Relaxed surfaces of FeRh6B3 (Cmc21)

Miller indices refer to the conventional cell with roughly a = 7.5 Å, b = 12.9 Å, c = 4.8 Å. A slab's termination, or an adsorbate's site, needn't be the most stable one. Unless it was free, the lattice is the bulk crystal's, which may come from another functional.

A (001) slab (18 B, 6 Fe and 36 Rh atoms, net moment 31.4 μB), relaxed in r2SCAN with the first 20 atoms held:
60
Lattice="7.4053 0 0 -3.5273 6.5113 0 0 0 27.5039" pbc="T T F"
Rh 3.858 2.113 11.933
Rh -1.247 3.505 11.947
Rh 0.202 5.939 11.947
Rh 1.472 3.534 11.981
Rh 1.391 0.775 12.67
Rh 3.859 4.919 12.67
Fe 6.088 0.784 12.792
B -1.47 5.286 13.104
B 0.123 2.496 13.189
B 1.742 5.214 13.189
Rh 3.676 0.573 14.329
Rh 5.125 3.006 14.329
Rh 0.02 4.398 14.315
Rh 2.406 2.977 14.363
Rh 0.019 1.593 15.051
Rh 2.487 5.736 15.051
Fe -2.21 5.727 15.173
B 5.348 1.225 15.485
B 2.136 1.297 15.571
B 3.755 4.015 15.571
Rh -1.272 3.429 7.206
Rh 1.542 3.492 7.166
Rh 0.257 5.997 7.206
Rh 3.84 2.124 7.435
Rh 1.424 0.775 8.072
Fe 6.114 0.769 8.14
Rh 3.875 4.89 8.072
B -1.43 5.262 8.181
B 0.165 2.535 8.356
B 1.727 5.158 8.356
Rh 3.688 0.577 9.586
Rh 2.375 2.996 9.567
Rh 5.127 2.994 9.586
Rh -0.026 4.426 9.589
Rh 0.018 1.623 10.287
Fe -2.233 5.74 10.339
Rh 2.459 5.722 10.287
B 5.37 1.212 10.77
B 2.13 1.301 10.812
B 3.748 4.019 10.812
Rh 3.847 2.119 16.713
Rh -1.26 3.462 16.704
Rh 0.234 5.97 16.704
Rh 1.481 3.528 16.751
Rh 1.41 0.793 17.447
Rh 3.852 4.894 17.447
Fe 6.082 0.788 17.54
B -1.446 5.272 17.72
B 0.11 2.499 17.93
B 1.733 5.224 17.93
Rh -0.027 4.427 19.019
Rh 3.613 0.544 19.198
Rh 2.33 3.023 19.223
Rh 5.121 3.075 19.198
Fe -2.282 5.769 19.735
Rh -0.03 1.635 19.76
Rh 2.426 5.759 19.76
B 5.32 1.242 19.989
B 1.976 1.256 20.05
B 3.715 4.176 20.05

A (110) slab (12 B, 4 Fe and 24 Rh atoms, net moment 20.2 μB), relaxed in r2SCAN:
40
Lattice="4.7632 0 0 0 7.4053 0 0 0 26.2172" pbc="T T F"
Rh 2.382 0.177 7.215
Rh 0.802 2.487 7.573
Fe 1 5.2 7.6
B 3.491 5.955 7.742
B 3.635 1.771 7.762
Rh 3.255 3.943 8.199
Rh 0.022 7.402 8.533
B 1.352 3.705 9.131
Rh 2.536 1.514 9.535
Rh 2.496 6.188 9.628
Rh 0.13 2.359 10.191
Rh 0.111 5.155 10.152
B 3.844 0.156 10.527
Rh 2.482 3.86 10.993
Rh 0.875 0.037 11.545
B 1.386 2.146 11.851
B 1.303 5.371 11.895
Rh 3.256 1.387 12.311
Fe 3.372 6.106 12.293
Rh 0.138 3.698 12.551
Rh 2.52 3.708 13.666
Fe 0.99 1.299 13.924
Rh 0.874 6.018 13.906
B 3.684 2.034 14.323
B 3.767 5.259 14.366
Rh 3.257 7.368 14.672
Rh 0.1 3.546 15.224
B 1.462 7.249 15.69
Rh 2.512 5.046 16.026
Rh 2.493 2.25 16.066
Rh 0.114 1.218 16.589
Rh 0.155 5.891 16.682
B 3.733 3.701 17.086
Rh 2.404 0.003 17.684
Rh 0.873 3.462 18.018
B 1.109 1.45 18.475
B 1.253 5.635 18.456
Fe 3.382 2.205 18.618
Rh 3.184 4.919 18.645
Rh 0 7.228 19.003

A (021) slab (18 B, 6 Fe and 36 Rh atoms, net moment 30.4 μB), relaxed in r2SCAN with the first 26 atoms held:
60
Lattice="7.5786 0 0 -3.7893 7.9478 0 0 0 25.8795" pbc="T T F"
Rh -2.411 6.23 10.729
Rh 2.411 6.23 10.729
Rh 2.373 0.931 10.819
Rh 5.206 0.931 10.819
Rh 0 4.743 10.983
B 3.789 2.507 11.083
Fe 3.789 4.437 12.224
Rh 0 7.041 12.237
Fe 0 0.371 12.294
Rh 1.416 2.864 12.347
Rh 6.162 2.864 12.347
B -1.582 4.964 12.326
B 1.582 4.964 12.326
B 2.207 0.319 12.828
B 5.371 0.319 12.828
Rh 3.789 1.844 13.093
Rh -2.411 6.379 13.593
Rh 2.411 6.379 13.593
B 0 2.674 13.933
Rh 0 4.789 13.863
Rh 1.378 1.137 14.542
Rh 6.201 1.137 14.542
Rh 2.373 3.785 14.632
Rh 5.206 3.785 14.632
Rh 0 7.597 14.796
B 3.789 5.361 14.896
Rh 0 1.922 7.357
Rh 0 4.275 8.39
Rh -2.37 7.731 8.528
Rh 2.37 7.731 8.528
B 1.569 1.94 8.61
B 6.009 1.94 8.61
Fe 3.789 1.408 8.699
Fe 3.789 5.482 8.739
B -1.53 5.537 8.919
B 1.53 5.537 8.919
Rh 0 6.886 9.375
Rh 2.407 3.503 9.65
Rh 5.171 3.503 9.65
Rh 0 1.968 10.104
B 3.789 7.805 10.069
Fe 0 3.251 16.109
Rh -1.427 5.74 16.103
Rh 1.427 5.74 16.103
Fe 3.789 7.301 16.08
Rh 3.789 1.958 16.178
B -1.568 7.867 16.183
B 1.568 7.867 16.183
B 2.209 3.212 16.667
B 5.37 3.212 16.667
Rh 3.789 4.672 16.901
Rh 1.38 1.345 17.383
Rh 6.199 1.345 17.383
Rh 0 7.62 17.644
B 0 5.54 17.764
Rh -1.39 4.146 18.253
Rh 1.39 4.146 18.253
Rh -2.398 6.702 18.287
Rh 2.398 6.702 18.287
B 0 0.177 18.418

A (010) slab (12 B, 4 Fe and 24 Rh atoms, net moment 18.9 μB), relaxed in r2SCAN:
40
Lattice="4.7632 0 0 0 7.5786 0 0 0 25.9766" pbc="T T F"
Rh 0.161 0 7.187
Rh 3.172 2.396 7.556
Rh 3.172 5.183 7.556
B 1.309 1.565 7.769
B 1.309 6.014 7.769
Fe 1.001 3.789 8.261
Rh 2.499 0 8.756
B 3.591 3.789 9.009
Rh 0.119 1.406 9.495
Rh 0.119 6.172 9.495
Rh 2.486 2.331 10.152
Rh 2.486 5.247 10.152
B 1.318 0 10.559
Rh 0.075 3.789 10.749
Fe 3.353 0 11.439
B 3.74 2.196 11.833
B 3.74 5.382 11.833
Rh 0.843 1.371 12.186
Rh 0.843 6.208 12.186
Rh 2.531 3.789 12.455
Rh 0.15 3.789 13.522
Rh 3.225 1.371 13.79
Rh 3.225 6.208 13.79
B 1.358 2.196 14.144
B 1.358 5.382 14.144
Fe 0.971 0 14.538
Rh 2.457 3.789 15.228
B 3.7 0 15.418
Rh 0.104 2.331 15.824
Rh 0.104 5.247 15.824
Rh 2.501 1.406 16.482
Rh 2.501 6.172 16.482
B 1.209 3.789 16.968
Rh 0.117 0 17.22
Fe 3.383 3.789 17.715
B 3.691 1.565 18.208
B 3.691 6.014 18.208
Rh 0.79 2.396 18.42
Rh 0.79 5.183 18.42
Rh 2.543 0 18.79

A (111) slab (18 B, 6 Fe and 36 Rh atoms, net moment 30.3 μB), relaxed in r2SCAN with the first 23 atoms held:
60
Lattice="7.4053 0 0 3.5273 8.0675 0 0 0 25.6582" pbc="T T F"
Fe 9.616 5.184 10.708
Rh 7.385 3.605 10.799
B 7.282 1.405 11.014
Rh 2.28 2.49 11.633
Rh 9.541 7.777 11.611
Rh 4.999 2.487 11.678
Fe 4.844 7.857 11.704
Rh 7.203 6.263 11.823
B 3.65 4.038 12.039
Rh 3.546 5.866 13.009
Rh 3.729 0.526 13.069
Rh 7.387 1.776 13.051
B 8.876 6.419 13.142
Rh 5.934 4.342 13.271
Rh 8.653 4.298 13.26
B 5.663 6.411 13.254
B 2.057 1.735 13.618
B 5.269 1.844 13.644
Rh 3.547 3.167 14.071
Rh 4.919 7.932 14.449
Rh 7.385 6.418 14.644
Fe 9.616 7.997 14.553
B 7.282 4.217 14.859
Rh 8.734 7.868 7.726
Rh 5.875 7.791 7.784
Rh 7.217 3.273 7.9
B 7.197 0.935 7.997
Fe 4.71 5.278 8.128
Rh 9.568 5.225 8.192
B 3.741 1.168 8.329
Rh 3.608 3.069 9.076
B 8.808 3.613 9.133
Rh 7.122 5.727 9.173
Rh 3.532 7.246 9.23
B 5.766 3.663 9.293
Rh 1.32 1.532 9.373
Rh 5.865 1.57 9.446
B 8.784 7.012 9.598
B 5.586 7.042 9.68
Rh 3.559 0.334 10.274
Rh 4.906 5.13 10.643
Rh 6.012 2.557 15.436
Rh 2.29 5.209 15.466
Rh 4.976 5.316 15.487
Fe 1.365 2.597 15.576
Rh 3.616 1.039 15.698
B 3.608 6.894 15.912
Rh 7.485 0.693 16.845
B 5.382 1.108 16.92
Rh 7.372 4.689 16.875
Rh 8.707 7.158 16.935
Rh 3.924 3.365 17.115
Rh 5.975 7.123 17.133
B 2.186 1.108 17.275
B 2.101 4.501 17.42
B 5.356 4.833 17.505
Rh 3.593 5.96 17.735
Fe 6.251 2.769 18.078
Rh 1.439 2.743 18.19
Rh 3.952 1.079 18.365

A (100) slab (18 B, 6 Fe and 36 Rh atoms, net moment 29 μB), relaxed in r2SCAN with the first 20 atoms held:
60
Lattice="4.7632 0 0 0 12.7248 0 0 0 24.33" pbc="T T F"
Rh 0.142 0.544 10.959
Rh 2.475 2.233 10.959
B 1.264 3.968 10.959
Fe 3.334 4.829 10.959
Fe 0.952 7.895 10.959
B 3.645 8.756 10.959
Rh 0.094 10.491 10.959
Rh 2.523 12.181 10.959
Rh 0.83 5.564 12.337
Rh 3.212 7.161 12.337
Rh 0.107 2.865 12.376
Rh 2.489 9.859 12.376
B 1.35 1.171 12.541
B 3.731 11.553 12.541
B 3.731 5.191 13.167
B 1.35 7.534 13.167
Rh 2.489 3.497 13.332
Rh 0.107 9.228 13.332
Rh 3.212 0.799 13.371
Rh 0.83 11.926 13.371
Rh 0.155 4.164 7.227
Rh 2.537 8.561 7.227
Rh 2.285 5.859 7.269
Rh 4.667 6.865 7.269
Fe 1.029 1.524 7.39
B 3.863 2.435 7.431
B 1.481 10.289 7.431
Fe 3.411 11.201 7.39
Rh 2.486 3.494 8.437
Rh 0.105 9.231 8.437
Rh 3.262 0.794 8.498
Rh 0.88 11.931 8.498
B 3.795 5.285 8.568
B 1.414 7.44 8.568
B 1.408 1.169 9.427
B 3.79 11.555 9.427
Rh 0.095 2.894 9.558
Rh 0.818 5.573 9.638
Rh 3.2 7.152 9.638
Rh 2.476 9.831 9.558
Fe 0.928 1.529 14.679
Rh 0.054 4.146 14.721
Rh 2.484 5.801 14.738
Rh 0.102 6.924 14.738
Rh 2.436 8.579 14.721
Fe 3.309 11.196 14.679
B 3.647 2.378 14.806
B 1.266 10.346 14.806
Rh 3.135 0.741 16.152
Rh 2.414 3.443 16.183
Rh 0.032 9.282 16.183
Rh 0.753 11.984 16.152
B 3.532 5.161 16.526
B 1.15 7.564 16.526
B 1.296 1.225 16.784
B 3.678 11.5 16.784
Rh 0.055 2.729 16.923
Rh 0.756 5.505 16.903
Rh 3.138 7.22 16.903
Rh 2.436 9.996 16.923

A (310) slab (30 B, 10 Fe and 60 Rh atoms, net moment 49.3 μB), relaxed in r2SCAN:
100
Lattice="4.7632 0 0 0 19.4596 0 0 0 26.5598" pbc="T T F"
B 3.934 13.137 7.538
Fe 1.037 2.913 7.669
Rh 4.474 11.242 7.699
B 3.866 3.83 7.837
B 1.62 15.67 7.783
Rh 0.237 17.072 7.868
Rh 0.107 5.608 7.981
Rh 1.147 13.583 8.032
Rh 2.258 7.231 8.316
Rh 3.436 14.948 8.35
Rh 0.887 0.345 8.405
Rh 4.628 8.327 8.424
Rh 3.297 1.984 8.548
Rh 2.346 9.939 8.79
Rh 2.569 17.578 8.771
B 3.698 19.319 8.778
Rh 2.466 4.668 9.007
B 1.163 11.61 9.039
Fe 3.154 12.447 9.437
B 1.426 2.123 9.537
B 3.742 6.415 9.494
B 1.31 8.49 9.9
Fe 1.006 15.483 9.898
Rh 0.078 3.842 10
B 3.688 16.307 10.054
Rh 0.084 10.235 10.283
Rh 0.119 18.018 10.338
Rh 2.55 0.218 10.566
Rh 0.785 6.475 10.595
Rh 0.779 12.931 10.719
Rh 3.16 8.045 10.849
Rh 0.155 1.261 10.94
Rh 3.188 14.499 11.098
Rh 2.446 2.978 11.222
Rh 2.455 10.705 11.357
B 1.24 4.66 11.606
B 3.744 12.38 11.588
Rh 2.499 17.17 11.622
Fe 3.319 5.51 11.676
B 1.304 14.687 11.939
B 3.77 18.793 12.055
Fe 0.942 8.473 12.319
Rh 0.099 16.346 12.437
B 3.607 9.325 12.483
B 1.336 1.612 12.611
Rh 0.083 3.293 12.742
Rh 0.066 11.008 12.878
Rh 0.838 18.951 13.026
Rh 2.477 12.669 13.217
Rh 3.193 1.037 13.273
Rh 0.811 5.942 13.287
Rh 0.096 13.769 13.343
Rh 3.22 7.487 13.534
Rh 2.448 15.43 13.682
Rh 2.465 3.686 13.818
B 3.718 5.367 13.949
Rh 2.48 10.092 14.123
B 1.225 17.114 14.077
Fe 3.324 17.965 14.241
B 1.389 7.645 14.505
B 3.685 11.751 14.621
Fe 0.937 1.468 14.884
Rh 0.117 9.269 14.938
B 3.621 2.318 14.954
B 1.362 14.059 14.972
Rh 0.073 15.733 15.203
Rh 0.064 4 15.338
Rh 0.806 11.939 15.462
Rh 2.536 5.717 15.62
Rh 0.778 18.393 15.711
Rh 3.161 13.508 15.841
Rh 3.166 0.504 15.965
Rh 0.169 6.761 15.994
Rh 2.5 8.42 16.222
Rh 2.465 16.203 16.277
B 1.306 10.131 16.506
Rh 2.459 3.137 16.56
Fe 3.387 10.955 16.661
B 3.692 17.948 16.66
B 3.808 4.856 17.022
B 1.36 0.564 17.066
Fe 0.772 13.991 17.123
B 3.544 14.828 17.521
Rh 0.084 2.311 17.553
B 1.316 7.119 17.782
Rh 0.187 8.861 17.789
Rh 4.727 16.499 17.77
Rh 0.915 4.995 18.012
Rh 2.246 18.111 18.136
Rh 3.269 6.633 18.155
Rh 1.054 11.49 18.21
Rh 4.64 19.208 18.243
Rh 3.528 12.855 18.528
Rh 2.488 1.371 18.579
B 1.484 3.148 18.723
Rh 2.618 9.366 18.691
B 4.002 10.768 18.777
Fe 3.418 4.066 18.891
Rh 2.092 15.196 18.861
B 1.552 13.301 19.022
